Relaxed point defects in GaAl2P3 (Cc)

Each is one defect in a periodic cell, named by the atoms that it adds and removes. Nearby atoms may have rearranged, and its site needn't be the most stable one. Unless it was free, the lattice is the bulk crystal's, which may come from another functional.

Be in place of one Al atom (Al15BeGa8P24, charge -1), relaxed in r2SCAN:
48
Lattice="-5.586 -5.8029 6.3171 -5.586 5.8029 6.3171 -7.8172 -5.8029 -6.3187" pbc="T T T"
Ga -8.874 -6.762 -3.135
Al -8.885 -2.914 -3.14
P -10.052 -4.839 -2.37
P -6.64 -3.025 -2.415
Al -6.696 -2.908 -0.055
Ga -13.344 -10.644 0.039
Ga -10.055 -4.837 0.007
Al -3.349 -0.969 -0.005
Al -10.075 -0.929 0.023
P -11.176 -6.772 0.79
P -7.813 -4.832 0.791
P -11.174 -2.897 0.792
P -4.472 -2.904 0.784
P -7.82 -0.975 0.767
P -1.119 -0.962 0.797
Al -14.534 -4.83 3.148
Be -11.161 0.973 3.148
Al -7.852 2.868 3.149
Ga -11.193 -6.819 3.174
Al -7.814 -4.831 3.161
Al -11.191 -2.856 3.17
Al -4.466 -2.897 3.154
Ga -7.857 -0.927 3.152
Al -4.469 0.971 3.159
P -8.934 -6.771 3.942
P -12.292 -4.836 3.928
P -8.943 -2.896 3.945
P -5.603 -0.96 3.942
P -12.214 -0.843 3.903
P -9.066 0.969 3.88
P -5.607 2.902 3.943
P -15.627 -6.776 3.959
P -5.574 -4.835 3.966
P -15.636 -2.89 3.959
Ga -8.954 0.968 6.247
Ga -12.297 -4.835 6.303
Al -15.657 -2.933 6.341
Al -8.93 -2.894 6.315
Al -12.287 -0.955 6.261
Al -5.591 -0.971 6.315
Al -5.587 2.908 6.316
P -10.054 -4.832 7.104
P -13.403 -2.889 7.088
P -6.701 -2.909 7.116
P -10.06 -0.961 7.096
P -6.72 0.97 7.088
P -16.741 -4.832 7.243
Ga -10.049 -0.966 9.471

Be in place of one Al atom (Al15BeGa8P24, charge +1), loosely relaxed in r2SCAN:
48
Lattice="-5.586 -5.8029 6.3171 -5.586 5.8029 6.3171 -7.8172 -5.8029 -6.3187" pbc="T T T"
Ga -8.944 -6.776 -3.068
Al -8.948 -2.902 -3.077
P -6.709 -2.98 -2.399
P -10.089 -4.841 -2.342
Al -6.669 -2.954 -0.063
Al -13.374 -6.783 -0.017
Ga -10.038 -4.839 0.029
Al -13.369 -2.883 -0.01
Al -3.324 -0.953 -0.023
Al -9.974 -0.989 0.069
P -7.716 -1.02 0.704
P -11.156 -6.77 0.799
P -7.788 -4.835 0.815
P -11.153 -2.903 0.803
P -4.453 -2.882 0.795
P -1.104 -0.996 0.854
P -10.705 0.972 1.231
Ga -7.904 -0.972 3.04
Ga -11.219 -6.807 3.169
Al -14.557 -4.83 3.205
Al -7.845 -4.83 3.184
Al -11.215 -2.869 3.169
Al -4.509 -2.871 3.202
Al -4.492 0.972 3.156
Be -11.464 0.967 3.303
P -9.303 0.967 3.268
P -8.963 -6.777 3.932
P -12.306 -4.84 3.922
P -8.967 -2.887 3.937
P -12.289 -0.886 3.913
P -5.679 -0.928 3.934
P -5.678 2.868 3.943
P -15.68 -6.759 4.001
P -5.577 -4.838 4.001
P -15.69 -2.908 4.003
Ga -12.257 -4.839 6.285
Al -8.908 -2.912 6.297
Al -12.259 -0.914 6.25
Ga -5.734 -4.838 6.366
Al -15.552 -2.875 6.385
Ga -8.917 0.962 6.667
P -13.296 -2.849 7.024
P -10.024 -4.834 7.102
P -10.044 -0.991 7.113
P -6.652 0.969 7.112
P -6.688 -2.872 7.168
Al -13.485 -2.889 9.357
Ga -10.092 -0.997 9.528

Zn in place of one Al atom (Al15Ga8P24Zn, charge -1), relaxed in r2SCAN:
48
Lattice="-5.586 -5.8029 6.3171 -5.586 5.8029 6.3171 -7.8172 -5.8029 -6.3187" pbc="T T T"
Ga -8.908 -6.78 -3.152
Al -8.913 -2.899 -3.155
P -10.048 -4.84 -2.38
P -6.706 -2.904 -2.369
Ga -13.37 -10.641 -0.008
Al -13.399 -6.775 -0.001
Ga -10.055 -4.836 -0.004
Al -13.397 -2.893 -0.001
Al -6.709 -2.887 -0.025
Al -3.352 -0.97 -0.006
Al -10.067 -0.944 -0.005
P -11.17 -6.77 0.792
P -7.817 -4.834 0.781
P -11.169 -2.898 0.791
P -4.473 -2.905 0.783
P -7.829 -0.962 0.793
P -1.12 -0.959 0.784
Al -7.832 -4.831 3.148
Al -4.468 -2.907 3.149
Ga -11.19 -6.789 3.176
Al -14.518 -4.83 3.158
Al -11.186 -2.88 3.169
Ga -7.82 -0.938 3.171
Zn -11.174 0.971 3.16
Al -4.463 0.974 3.158
Al -7.824 2.877 3.169
P -15.636 -6.77 3.938
P -8.936 -6.771 3.944
P -12.285 -4.832 3.942
P -5.599 -4.836 3.934
P -15.647 -2.9 3.942
P -8.941 -2.893 3.945
P -12.284 -0.962 3.946
P -5.573 -0.967 3.947
P -8.943 0.966 3.943
P -5.583 2.91 3.946
Ga -12.295 -4.836 6.315
Al -15.652 -2.92 6.315
Al -8.934 -2.892 6.313
Al -12.3 -0.979 6.29
Ga -8.926 0.968 6.287
P -16.753 -4.834 7.107
P -10.051 -4.832 7.105
P -13.415 -2.905 7.113
P -6.703 -2.91 7.103
P -10.061 -0.959 7.095
P -6.694 0.969 7.108
Ga -10.051 -0.957 9.465

Zn in place of one Al atom (Al15Ga8P24Zn, charge +1), relaxed in r2SCAN:
48
Lattice="-5.586 -5.8029 6.3171 -5.586 5.8029 6.3171 -7.8172 -5.8029 -6.3187" pbc="T T T"
Zn -5.847 -4.47 -3.448
Ga -9.273 -6.685 -3.339
P -10.066 -4.756 -2.362
P -6.749 -2.713 -2.341
Al -10.044 -8.632 -0.037
Al -13.403 -6.773 0.008
Ga -10.046 -4.824 0.019
Al -13.411 -2.939 0.023
Al -6.697 -2.87 0.002
Al -10.045 -0.956 0.01
Al -3.366 -0.989 -0.023
P -7.8 -4.832 0.75
P -1.083 -0.932 0.715
P -11.175 -6.729 0.792
P -11.171 -2.887 0.786
P -4.461 -2.925 0.782
P -7.825 -0.959 0.817
Al -14.517 -8.631 3.143
Al -7.78 -4.934 3.108
Al -4.486 -2.912 3.136
Al -8.004 2.797 3.131
Ga -11.201 -6.643 3.165
Al -14.534 -4.826 3.159
Al -11.041 -2.847 3.154
Ga -7.812 -1.093 3.172
Al -4.517 0.96 3.151
P -8.966 -6.812 3.934
P -5.577 -4.861 3.91
P -15.62 -2.848 3.919
P -15.66 -6.763 3.974
P -12.299 -4.707 3.954
P -8.852 -3.038 3.966
P -5.585 -0.98 3.965
P -11.492 -0.655 4.042
P -5.722 2.815 3.981
P -9.214 0.606 4.061
Ga -12.293 -4.837 6.322
Ga -5.557 -4.784 6.255
Al -8.909 -2.948 6.333
Al -12.165 -0.923 6.357
Ga -8.971 0.884 6.424
P -16.729 -4.776 6.961
P -10.056 -4.865 7.111
P -13.403 -2.884 7.069
P -6.686 -2.908 7.106
P -6.718 0.948 7.118
P -10.009 -1.052 7.237
Ga -10.096 -1.044 9.57

Mg in place of one Ga atom (Al16Ga7MgP24, charge +1), loosely relaxed in r2SCAN:
48
Lattice="-5.586 -5.8029 6.3171 -5.586 5.8029 6.3171 -7.8172 -5.8029 -6.3187" pbc="T T T"
Ga -8.95 -6.758 -2.765
P -10.087 -4.804 -2.375
P -6.748 -2.926 -2.34
Al -3.346 -0.962 -0.116
Ga -10.057 -4.817 0.038
Al -6.655 -2.891 0.032
Al -9.992 -0.96 0.028
P -0.958 -0.657 -0.025
Mg -13.154 -10.161 0.275
P -11.186 -6.761 0.762
P -7.812 -4.82 0.803
P -11.163 -2.87 0.778
P -7.773 -0.979 0.806
P -4.429 -2.925 0.886
Ga -11.262 -6.815 3.117
Al -11.186 -2.952 3.141
Al -4.476 0.829 3.095
Al -7.824 2.838 3.128
Al -14.555 -8.639 3.196
Al -7.964 -4.924 3.167
Al -14.51 -4.833 3.16
Ga -7.853 -0.998 3.168
Al -11.128 0.998 3.209
Al -4.55 -2.999 3.306
P -5.574 2.754 3.849
P -9.06 -6.883 3.864
P -12.301 -4.866 3.948
P -12.262 -0.98 3.929
P -15.675 -6.726 3.992
P -15.676 -2.945 3.997
P -8.973 -2.93 3.957
P -5.633 -1.028 3.99
P -8.923 0.937 4.009
P -5.821 -5.249 4.146
Al -5.521 2.99 6.177
Ga -12.255 -4.865 6.315
Al -8.973 -2.868 6.324
Al -12.275 -0.934 6.335
Al -5.618 -0.821 6.344
Al -15.539 -2.866 6.39
Ga -8.883 0.982 6.362
P -10.015 -4.864 7.069
P -13.312 -2.89 7.091
P -10.067 -0.918 7.102
P -6.664 1.142 7.125
P -16.485 -4.812 7.219
P -6.834 -2.605 7.2
Ga -10.054 -1.113 9.453

Mg in place of one Ga atom (Al32Ga15MgP48, charge -1), relaxed in r2SCAN:
96
Lattice="4.4704 0 -12.635 -13.4033 0 -0.0016 -4.4664 11.6058 -6.3183" pbc="T T T"
P -7.792 10.624 -18.171
P -1.164 10.547 -18.127
Al -7.829 6.768 -15.783
Al -1.115 6.759 -15.794
Al -11.169 8.711 -15.798
Al -4.467 8.696 -15.79
Ga -7.816 10.645 -15.803
Ga -1.132 10.611 -15.796
P -8.93 4.832 -14.995
P -2.235 4.831 -14.997
P -5.591 6.768 -14.998
P 1.123 6.771 -15.006
P -8.934 8.712 -15
P -2.239 8.676 -14.986
P -12.29 10.639 -15.002
P -5.584 10.636 -15.003
Mg -8.935 0.972 -12.625
Ga -2.222 0.965 -12.631
Al -5.562 2.892 -12.618
Al 1.117 2.928 -12.616
Al -8.959 4.854 -12.616
Al -2.234 4.853 -12.628
Ga -12.278 6.774 -12.636
Ga -5.595 6.768 -12.627
Al -8.936 8.733 -12.633
Al -2.234 8.689 -12.633
Al -12.294 10.642 -12.638
Al -5.58 10.644 -12.634
P -3.338 10.625 -11.87
P -6.596 0.969 -11.808
P 0.01 0.967 -11.845
P -3.323 2.916 -11.848
P -10.105 3 -11.804
P -6.705 4.832 -11.849
P -0.014 4.86 -11.842
P -10.045 6.81 -11.845
P -3.364 6.771 -11.831
P -13.403 8.705 -11.843
P -6.704 8.714 -11.842
P -10.061 10.652 -11.837
Al -6.681 0.964 -9.481
Al 0.008 0.964 -9.477
Al -10.066 2.929 -9.477
Al -3.346 2.898 -9.48
Ga -6.705 4.83 -9.48
Ga -0.001 4.843 -9.474
Al -10.052 6.776 -9.478
Al -3.362 6.767 -9.464
Al -13.407 8.708 -9.472
Al -6.694 8.71 -9.469
Ga -10.046 10.642 -9.467
Ga -3.358 10.653 -9.502
P -4.458 0.969 -8.672
P 2.242 0.967 -8.692
P -7.821 2.895 -8.687
P -1.113 2.9 -8.685
P -4.47 4.826 -8.679
P -11.177 4.86 -8.667
P -7.814 6.77 -8.689
P -1.124 6.773 -8.68
P -11.171 8.704 -8.683
P -4.462 8.706 -8.679
P -14.527 10.633 -8.681
P -7.816 10.639 -8.676
Ga -11.17 0.966 -6.329
Ga -4.466 0.964 -6.319
Al -7.822 2.898 -6.322
Al -1.109 2.897 -6.316
Al -4.473 4.809 -6.312
Al -11.174 4.853 -6.314
Ga -14.531 6.767 -6.311
Ga -7.811 6.759 -6.317
Al -11.167 8.688 -6.313
Al -4.49 8.688 -6.3
Al -14.504 10.649 -6.301
Al -7.821 10.61 -6.296
P -8.939 0.969 -5.519
P -2.246 0.968 -5.534
P -12.273 2.915 -5.548
P -5.592 2.886 -5.517
P -8.937 4.832 -5.527
P -2.237 4.825 -5.526
P -5.579 6.732 -5.526
P -12.3 6.772 -5.515
P -15.641 8.705 -5.532
P -8.95 8.676 -5.523
Al -2.218 0.964 -3.17
Al -12.293 2.889 -3.181
Ga -8.941 4.833 -3.156
Ga -2.229 4.831 -3.152
Al -8.95 0.964 -3.148
Al -5.579 2.898 -3.147
P 0.003 0.969 -2.466
P -6.709 0.967 -2.368
P -10.057 2.904 -2.363
P -3.347 2.897 -2.361

Co in place of one Ga atom (Al16CoGa7P24, atomic moments summing to 1.8 μB), relaxed in r2SCAN:
48
Lattice="-5.586 -5.8029 6.3171 -5.586 5.8029 6.3171 -7.8172 -5.8029 -6.3187" pbc="T T T"
Ga -8.943 -6.753 -3.19
P -10.043 -4.829 -2.363
P -6.7 -2.914 -2.383
Co -13.391 -10.648 -0.003
Ga -10.063 -4.844 0.024
Al -6.701 -2.913 -0.004
Al -10.054 -0.964 -0.019
Al -3.333 -0.967 0.024
P -1.08 -0.904 0.742
P -11.173 -6.786 0.784
P -7.817 -4.838 0.82
P -11.174 -2.895 0.778
P -4.475 -2.904 0.799
P -7.818 -0.98 0.786
Al -14.512 -8.719 3.116
Al -14.528 -4.847 3.136
Al -11.165 -2.899 3.149
Al -11.196 0.959 3.108
Ga -11.182 -6.765 3.157
Al -7.807 -4.849 3.219
Al -4.459 -2.907 3.183
Ga -7.829 -0.964 3.16
Al -4.469 0.955 3.164
P -15.636 -6.79 3.925
P -12.291 -4.826 3.944
P -15.62 -2.9 3.926
P -12.299 -0.966 3.935
P -8.958 0.975 3.927
P -8.951 -6.784 3.962
P -5.554 -4.837 4.045
P -8.936 -2.904 3.956
P -5.595 -0.973 3.953
P -5.582 2.89 3.951
Ga -12.3 -4.841 6.32
Al -15.638 -2.911 6.298
Al -8.915 -2.911 6.336
Al -12.288 -0.96 6.318
Al -5.608 -0.993 6.329
Ga -8.955 0.964 6.318
Al -5.605 2.92 6.324
P -16.809 -4.839 7.018
P -10.061 -4.839 7.11
P -6.668 -2.974 7.058
P -13.405 -2.895 7.099
P -10.055 -0.974 7.113
P -6.711 0.964 7.087
Al -13.4 -2.9 9.471
Ga -10.064 -0.963 9.5

Co in place of one Ga atom (Al16CoGa7P24, charge +2), relaxed in r2SCAN:
48
Lattice="-5.586 -5.8029 6.3171 -5.586 5.8029 6.3171 -7.8172 -5.8029 -6.3187" pbc="T T T"
Al -8.906 -2.965 -3.161
Ga -8.905 -6.723 -3.146
P -10.06 -4.846 -2.354
P -6.694 -2.891 -2.371
Co -13.352 -10.649 -0.051
Al -10.079 -8.669 -0.043
Ga -10.032 -4.846 0.034
Al -13.39 -2.887 -0.011
Al -6.705 -2.879 0.008
Al -10.08 -1.011 -0.046
Al -3.355 -0.926 0
P -1.017 -0.777 0.727
P -11.175 -6.766 0.793
P -7.778 -4.836 0.808
P -11.169 -2.918 0.79
P -4.453 -2.899 0.806
P -7.848 -0.947 0.786
Al -14.513 -4.836 3.124
Ga -11.172 -6.76 3.166
Al -7.848 -4.835 3.194
Al -11.17 -2.917 3.161
Al -4.467 -2.876 3.186
Ga -7.836 -0.961 3.156
Al -11.199 0.97 3.166
Al -4.483 0.965 3.186
Al -7.839 2.89 3.154
P -15.62 -6.787 3.89
P -12.291 -4.841 3.942
P -15.625 -2.895 3.895
P -12.274 -0.975 3.942
P -8.96 0.959 3.927
P -8.937 -6.779 3.954
P -8.939 -2.891 3.956
P -5.608 -0.97 3.95
P -5.612 2.901 3.951
P -5.59 -4.85 4.093
Ga -12.312 -4.841 6.305
Al -8.936 -2.946 6.319
Al -12.3 -0.991 6.325
Al -5.581 -0.986 6.307
Ga -8.953 0.964 6.316
P -16.897 -4.843 7.033
P -6.607 -3.098 7.037
P -10.071 -4.837 7.133
P -13.435 -2.928 7.102
P -10.044 -0.974 7.118
P -6.71 0.967 7.083
Ga -10.048 -1.007 9.502

Co in place of one Ga atom (Al16CoGa7P24, charge -2, atomic moments summing to 1.8 μB), loosely relaxed in r2SCAN:
48
Lattice="-5.586 -5.8029 6.3171 -5.586 5.8029 6.3171 -7.8172 -5.8029 -6.3187" pbc="T T T"
Ga -8.957 -6.8 -3.222
P -10.04 -4.831 -2.387
P -6.702 -2.92 -2.386
Ga -10.08 -4.842 -0.013
Al -6.691 -2.919 -0.018
Al -3.291 -0.981 0.015
Al -10.078 -0.902 0.026
P -11.168 -6.797 0.779
P -7.842 -4.839 0.777
P -11.173 -2.888 0.776
P -4.469 -2.894 0.785
P -7.811 -0.987 0.781
P -1.075 -0.937 0.755
Al -14.527 -8.679 3.112
Al -11.155 -2.894 3.145
Al -11.156 0.954 3.088
Ga -11.168 -6.776 3.151
Al -14.539 -4.854 3.153
Al -7.739 -4.85 3.164
Al -4.491 -2.974 3.172
Ga -7.813 -0.968 3.159
Al -4.463 0.955 3.155
P -8.932 -6.771 3.945
P -12.287 -4.828 3.941
P -8.921 -2.923 3.938
P -12.303 -0.969 3.932
P -5.579 -0.986 3.948
P -8.93 0.976 3.949
P -5.565 2.9 3.944
P -15.661 -6.776 3.967
P -15.646 -2.922 3.957
P -5.583 -4.835 4.073
Ga -12.277 -4.846 6.323
Al -15.661 -2.978 6.337
Al -8.889 -2.89 6.324
Al -12.285 -0.959 6.298
Al -5.611 -0.996 6.334
Ga -8.942 0.96 6.329
Al -5.614 2.931 6.329
Co -5.665 -4.813 6.377
P -16.858 -4.841 7.076
P -10.041 -4.84 7.097
P -13.398 -2.896 7.096
P -6.688 -2.901 7.095
P -10.061 -0.982 7.094
P -6.698 0.965 7.1
Al -13.381 -2.899 9.472
Ga -10.094 -0.896 9.486

Co in place of one Ga atom (Al16CoGa7P24, charge -4), loosely relaxed in r2SCAN:
48
Lattice="-5.586 -5.8029 6.3171 -5.586 5.8029 6.3171 -7.8172 -5.8029 -6.3187" pbc="T T T"
Ga -8.957 -6.812 -3.301
P -10.048 -4.848 -2.412
P -6.718 -2.916 -2.397
Ga -10.071 -4.843 -0.039
Al -6.702 -2.904 -0.03
Al -3.242 -0.984 0.02
Al -10.112 -0.879 0.017
P -1.017 -0.799 0.695
P -11.186 -6.789 0.759
P -7.829 -4.842 0.77
P -11.186 -2.896 0.766
P -4.483 -2.894 0.771
P -7.828 -0.967 0.768
Al -14.537 -8.696 3.033
Al -11.17 0.964 3.039
Ga -11.154 -6.787 3.139
Al -14.555 -4.843 3.147
Al -11.159 -2.896 3.135
Al -4.472 0.973 3.147
Al -7.707 -4.838 3.172
Al -4.516 -3.003 3.178
Ga -7.789 -0.979 3.155
P -15.65 -6.786 3.948
P -8.914 -6.762 3.938
P -12.295 -4.84 3.927
P -8.927 -2.92 3.938
P -12.294 -0.962 3.913
P -8.932 0.966 3.923
P -5.573 2.921 3.948
P -15.673 -2.912 3.953
P -5.559 -0.985 3.953
P -5.591 -4.832 4.139
Ga -12.253 -4.842 6.312
Co -5.609 -4.831 6.301
Al -15.698 -3.002 6.337
Al -8.822 -2.886 6.337
Al -12.288 -0.973 6.276
Ga -8.939 0.966 6.306
Al -5.652 2.992 6.349
Al -5.655 -1.06 6.356
P -16.943 -4.842 7.038
P -6.613 -3.056 7.033
P -10.021 -4.835 7.084
P -13.41 -2.909 7.088
P -10.068 -0.979 7.06
P -6.7 0.966 7.095
Al -13.379 -2.9 9.466
Ga -10.101 -0.855 9.479

Co in place of one Ga atom (Al16CoGa7P24, charge -3, atomic moments summing to 1.5 μB), loosely relaxed in r2SCAN:
48
Lattice="-5.586 -5.8029 6.3171 -5.586 5.8029 6.3171 -7.8172 -5.8029 -6.3187" pbc="T T T"
Ga -8.966 -6.813 -3.251
P -10.044 -4.844 -2.39
P -6.724 -2.919 -2.41
Co -13.4 -10.645 0.041
Ga -10.073 -4.846 -0.016
Al -6.698 -2.918 -0.042
Al -3.302 -0.984 0.029
Al -10.082 -0.925 0.022
P -1.089 -0.9 0.731
P -11.181 -6.788 0.774
P -7.832 -4.842 0.764
P -11.179 -2.903 0.777
P -4.497 -2.91 0.777
P -7.804 -0.98 0.759
Al -14.552 -8.688 3.07
Ga -11.155 -6.788 3.145
Al -14.546 -4.844 3.126
Al -11.154 -2.9 3.143
Ga -7.811 -0.973 3.145
Al -11.155 0.954 3.084
Al -7.743 -4.847 3.165
Al -4.501 -2.982 3.169
Al -4.465 0.961 3.153
P -8.923 -6.779 3.949
P -12.297 -4.84 3.911
P -8.927 -2.916 3.946
P -12.303 -0.973 3.912
P -5.58 -0.983 3.929
P -8.932 0.971 3.939
P -5.578 2.903 3.931
P -15.647 -6.769 3.954
P -15.657 -2.927 3.954
P -5.598 -4.835 4.06
Ga -12.26 -4.846 6.295
Al -15.665 -2.962 6.337
Al -8.882 -2.898 6.345
Al -12.281 -0.964 6.276
Al -5.62 -1.036 6.323
Ga -8.952 0.958 6.326
Al -5.615 2.964 6.322
P -16.81 -4.844 7.075
P -10.05 -4.839 7.099
P -6.675 -2.971 7.055
P -13.387 -2.902 7.078
P -10.078 -0.975 7.086
P -6.694 0.966 7.07
Al -13.387 -2.907 9.455
Ga -10.095 -0.886 9.482

Co in place of one Ga atom (Al16CoGa7P24, charge -1, atomic moments summing to 2.5 μB), relaxed in r2SCAN:
48
Lattice="-5.586 -5.8029 6.3171 -5.586 5.8029 6.3171 -7.8172 -5.8029 -6.3187" pbc="T T T"
Ga -8.953 -6.777 -3.197
P -10.051 -4.83 -2.377
P -6.702 -2.917 -2.378
Ga -10.079 -4.84 -0.005
Al -6.696 -2.915 -0.01
Al -3.313 -0.965 0.01
Al -10.062 -0.936 0.009
P -11.175 -6.788 0.783
P -7.84 -4.84 0.781
P -11.177 -2.89 0.779
P -4.467 -2.89 0.784
P -7.815 -0.985 0.789
P -1.086 -0.918 0.769
Al -14.52 -8.7 3.119
Al -11.165 -2.896 3.149
Al -11.163 0.956 3.124
Ga -11.177 -6.773 3.155
Al -14.531 -4.847 3.153
Al -7.785 -4.846 3.159
Al -4.477 -2.933 3.161
Ga -7.824 -0.967 3.166
Al -4.471 0.957 3.158
Al -7.808 2.903 3.159
P -8.943 -6.771 3.947
P -12.289 -4.829 3.947
P -15.641 -2.912 3.949
P -8.934 -2.918 3.942
P -12.302 -0.967 3.939
P -15.649 -6.779 3.951
P -5.586 -4.834 3.996
P -5.589 -0.98 3.952
P -8.937 0.975 3.957
P -5.577 2.898 3.95
Ga -12.294 -4.841 6.325
Co -5.577 -4.84 6.306
Al -15.647 -2.938 6.323
Al -8.899 -2.91 6.322
Al -12.283 -0.961 6.307
Al -5.61 -0.999 6.333
Ga -8.941 0.964 6.333
Al -5.61 2.926 6.329
P -16.804 -4.838 7.091
P -10.056 -4.839 7.102
P -6.678 -2.954 7.086
P -13.403 -2.892 7.103
P -10.051 -0.985 7.098
P -6.699 0.963 7.103
Ga -10.073 -0.937 9.478

Co in place of one Ga atom (Al16CoGa7P24, charge +1, atomic moments summing to 0.9 μB), loosely relaxed in r2SCAN:
48
Lattice="-5.586 -5.8029 6.3171 -5.586 5.8029 6.3171 -7.8172 -5.8029 -6.3187" pbc="T T T"
Ga -8.906 -6.75 -3.179
P -10.034 -4.841 -2.381
P -6.697 -2.886 -2.372
Al -10.102 -8.69 -0.027
Ga -10.011 -4.848 0.01
Al -6.708 -2.875 0.007
Al -10.102 -0.993 -0.03
Al -3.321 -0.955 0.001
P -0.995 -0.889 0.706
P -11.172 -6.752 0.784
P -7.768 -4.837 0.817
P -11.165 -2.935 0.784
P -4.464 -2.898 0.813
P -7.854 -0.943 0.786
Al -14.492 -8.733 3.124
Al -14.528 -4.836 3.143
Al -11.213 0.97 3.15
Ga -11.166 -6.758 3.156
Al -7.83 -4.834 3.208
Al -11.166 -2.918 3.154
Al -4.485 -2.893 3.201
Ga -7.83 -0.959 3.156
Al -4.46 0.968 3.157
Al -7.833 2.885 3.155
P -15.63 -6.786 3.913
P -12.291 -4.841 3.94
P -15.638 -2.892 3.916
P -12.277 -0.979 3.944
P -5.597 -0.949 3.944
P -8.971 0.959 3.927
P -5.603 2.882 3.945
P -8.934 -6.781 3.953
P -8.939 -2.89 3.958
P -5.586 -4.848 4.109
Ga -12.294 -4.84 6.309
Co -5.598 -4.847 6.317
Al -8.902 -2.916 6.323
Al -12.302 -0.997 6.326
Al -5.589 -0.946 6.309
Ga -8.966 0.96 6.318
Al -5.58 2.873 6.31
P -16.914 -4.845 7.036
P -6.583 -2.991 7.019
P -10.038 -4.837 7.107
P -13.442 -2.932 7.104
P -10.056 -0.979 7.128
P -6.724 0.966 7.098
Ga -10.069 -0.983 9.521

Pd in place of one Al atom (Al15Ga8P24Pd, charge -1, atomic moments summing to 1.2 μB), relaxed in r2SCAN:
48
Lattice="-5.586 -5.8029 6.3171 -5.586 5.8029 6.3171 -7.8172 -5.8029 -6.3187" pbc="T T T"
Ga -8.89 -6.798 -3.153
P -10.019 -4.839 -2.4
P -6.66 -2.819 -2.4
Ga -13.368 -10.647 0.012
Al -10.075 -8.715 0.028
Al -13.397 -6.768 -0.003
Ga -10.032 -4.837 -0.03
Al -13.396 -2.903 -0.002
Al -6.695 -2.873 -0.046
Al -10.074 -0.952 0.02
Al -3.349 -0.965 -0.01
P -11.167 -6.747 0.787
P -7.791 -4.832 0.758
P -11.164 -2.921 0.781
P -4.472 -2.897 0.785
P -7.831 -0.961 0.797
P -1.118 -0.971 0.783
Al -7.805 -4.827 3.134
Al -14.471 -8.691 3.156
Ga -11.181 -6.725 3.169
Al -14.535 -4.83 3.165
Al -11.172 -2.935 3.155
Al -4.475 -2.898 3.155
Ga -7.847 -0.931 3.175
Pd -11.271 0.966 3.229
Al -4.449 0.972 3.155
Al -7.851 2.886 3.168
P -8.93 -6.748 3.939
P -12.304 -4.825 3.949
P -5.58 -4.84 3.942
P -8.932 -2.907 3.938
P -12.251 -1.054 3.919
P -5.582 -0.954 3.946
P -9 0.974 3.931
P -5.595 2.894 3.946
P -15.642 -6.773 3.953
P -15.658 -2.903 3.961
Ga -12.301 -4.834 6.318
Al -8.929 -2.898 6.306
Al -12.287 -0.989 6.269
Ga -8.948 0.968 6.292
P -10.052 -4.832 7.103
P -13.418 -2.904 7.116
P -6.698 -2.905 7.099
P -10.06 -0.968 7.095
P -6.709 0.968 7.106
P -16.753 -4.835 7.158
Ga -10.056 -0.973 9.469

Pd in place of one Al atom (Al15Ga8P24Pd, charge +1), relaxed in r2SCAN:
48
Lattice="-5.586 -5.8029 6.3171 -5.586 5.8029 6.3171 -7.8172 -5.8029 -6.3187" pbc="T T T"
Ga -8.901 -6.887 -3.18
Pd -9.077 -2.902 -3.061
P -9.923 -4.956 -2.45
P -6.815 -2.911 -2.405
Al -13.419 -6.76 0.047
Ga -10.012 -4.854 -0.03
Al -13.36 -2.898 -0.034
Al -6.752 -2.896 0.012
Al -10.02 -0.967 -0.038
Al -3.357 -0.991 -0.005
Ga -13.422 -10.655 0.051
P -11.118 -2.914 0.748
P -11.17 -6.773 0.774
P -7.803 -4.859 0.789
P -4.505 -2.909 0.774
P -1.117 -1.006 0.774
P -7.811 -0.939 0.787
Al -14.485 -4.729 3.122
Al -11.103 -2.914 3.139
Al -11.221 0.944 3.138
Al -4.418 0.963 3.146
Ga -11.215 -6.772 3.152
Al -7.832 -4.863 3.167
Al -4.503 -2.909 3.16
Ga -7.819 -0.934 3.166
P -8.953 -6.802 3.946
P -15.53 -6.648 3.869
P -12.263 -4.813 3.93
P -15.673 -2.91 3.948
P -12.262 -1.015 3.936
P -8.959 0.992 3.94
P -5.533 2.904 3.926
P -5.591 -4.852 3.972
P -8.877 -2.895 3.97
P -5.575 -0.958 3.975
Ga -12.272 -4.824 6.302
Al -15.639 -2.905 6.312
Al -12.277 -0.988 6.306
Ga -8.938 0.984 6.308
Al -8.946 -2.898 6.36
P -10.041 -4.853 7.1
P -16.755 -4.844 7.086
P -13.402 -2.909 7.096
P -10.045 -0.945 7.1
P -6.698 1.005 7.082
P -6.707 -2.913 7.215
Al -13.381 -2.907 9.462
Ga -10.01 -0.956 9.465

Pd in place of one Al atom (Al15Ga8P24Pd, charge +3), relaxed in r2SCAN:
48
Lattice="-5.586 -5.8029 6.3171 -5.586 5.8029 6.3171 -7.8172 -5.8029 -6.3187" pbc="T T T"
Ga -8.954 -6.706 -3.175
Al -8.954 -2.949 -3.179
P -6.659 -2.96 -2.395
P -10.068 -4.834 -2.345
Al -10.026 -8.635 0.009
Ga -10.057 -4.834 0.029
Al -6.667 -2.943 0.035
Al -10.037 -1.023 0.014
Al -3.357 -0.962 -0.003
P -7.798 -0.962 0.745
P -11.185 -6.755 0.789
P -7.823 -4.828 0.806
P -11.185 -2.91 0.791
P -4.445 -2.903 0.783
P -1.117 -0.965 0.779
Ga -11.146 -6.749 3.145
Al -11.154 -2.906 3.145
Ga -7.807 -1.03 3.133
Pd -11.095 0.982 3.087
Al -4.488 0.97 3.138
Al -14.52 -4.832 3.16
Al -7.812 -4.832 3.186
Al -4.456 -2.886 3.16
P -8.927 -6.767 3.942
P -12.288 -4.838 3.943
P -5.545 -4.838 3.927
P -15.607 -2.884 3.948
P -8.938 -2.904 3.948
P -5.578 -0.954 3.95
P -12.243 -0.869 3.922
P -8.931 0.953 3.943
P -5.589 2.888 3.95
P -15.615 -6.772 3.952
Ga -12.261 -4.84 6.3
Ga -5.64 -4.835 6.308
Al -8.939 -2.905 6.318
Al -5.595 -0.967 6.316
Al -5.591 2.905 6.316
Al -12.257 -0.91 6.353
Ga -8.933 0.962 6.378
P -13.374 -2.899 7.049
P -16.78 -4.825 7.084
P -10.042 -4.836 7.098
P -6.704 -2.9 7.095
P -10.034 -0.968 7.106
P -6.694 0.969 7.096
Al -13.401 -2.853 9.434
Ga -10.053 -0.987 9.487
